Relaxed crystal structures

Ba3Lu4O9 (R3), relaxed in r2SCAN+rVV10:
{"group": "R3", "cell": {"a": 5.977, "c": 24.766}, "sites": [["Ba", "3a", 0, 0, 0], ["Ba", "3a", 0, 0, 0.1611], ["Ba", "3a", 0, 0, 0.5821], ["Lu", "3a", 0, 0, 0.2984], ["Lu", "3a", 0, 0, 0.423], ["Lu", "3a", 0, 0, 0.7371], ["Lu", "3a", 0, 0, 0.8621], ["O", "9b", 0.0009, 0.5411, 0.5805], ["O", "9b", 0.0134, 0.4429, 0.0244], ["O", "9b", 0.1135, 0.7651, 0.4683]]}

BaHo2O4 (Pnma), relaxed in r2SCAN+rVV10:
{"group": "Pnma", "cell": {"a": 10.323, "b": 3.422, "c": 12.004}, "sites": [["Ba", "4c", 0.2473, 0.25, 0.1493], ["Ho", "4c", 0.0744, 0.25, 0.3893], ["Ho", "4c", 0.0776, 0.25, 0.891], ["O", "4c", 0.0699, 0.25, 0.5746], ["O", "4c", 0.2899, 0.25, 0.8418], ["O", "4c", 0.3843, 0.25, 0.5177], ["O", "4c", 0.482, 0.25, 0.2826]]}

Ba(BrO3)2 (Fdd2), relaxed in r2SCAN+rVV10:
{"group": "Fdd2", "cell": {"a": 12.053, "b": 13.571, "c": 7.743}, "sites": [["Ba", "8a", 0, 0, 0], ["Br", "16b", 0.0554, 0.2288, 0.6964], ["O", "16b", 0.0259, 0.3678, 0.2346], ["O", "16b", 0.0373, 0.1918, 0.1185], ["O", "16b", 0.121, 0.4449, 0.7773]]}

BaAs2O6 (C2/c), relaxed in r2SCAN+rVV10:
{"group": "C2/c", "cell": {"a": 7.31, "b": 17.765, "c": 4.975, "beta": 128.73}, "sites": [["Ba", "4e", 0, 0.1433, 0.25], ["As", "4e", 0, 0.5347, 0.25], ["As", "4e", 0, 0.6888, 0.25], ["O", "8f", 0.1468, 0.2671, 0.6477], ["O", "8f", 0.1795, 0.4695, 0.6078], ["O", "8f", 0.185, 0.384, 0.0396]]}

BaSeO4 (Pnma), relaxed in r2SCAN+rVV10:
{"group": "Pnma", "cell": {"a": 8.994, "b": 5.634, "c": 7.325}, "sites": [["Ba", "4c", 0.181, 0.25, 0.1594], ["Se", "4c", 0.0666, 0.25, 0.6853], ["O", "4c", 0.2064, 0.25, 0.5408], ["O", "4c", 0.4036, 0.25, 0.9138], ["O", "8d", 0.0815, 0.0137, 0.8178]]}
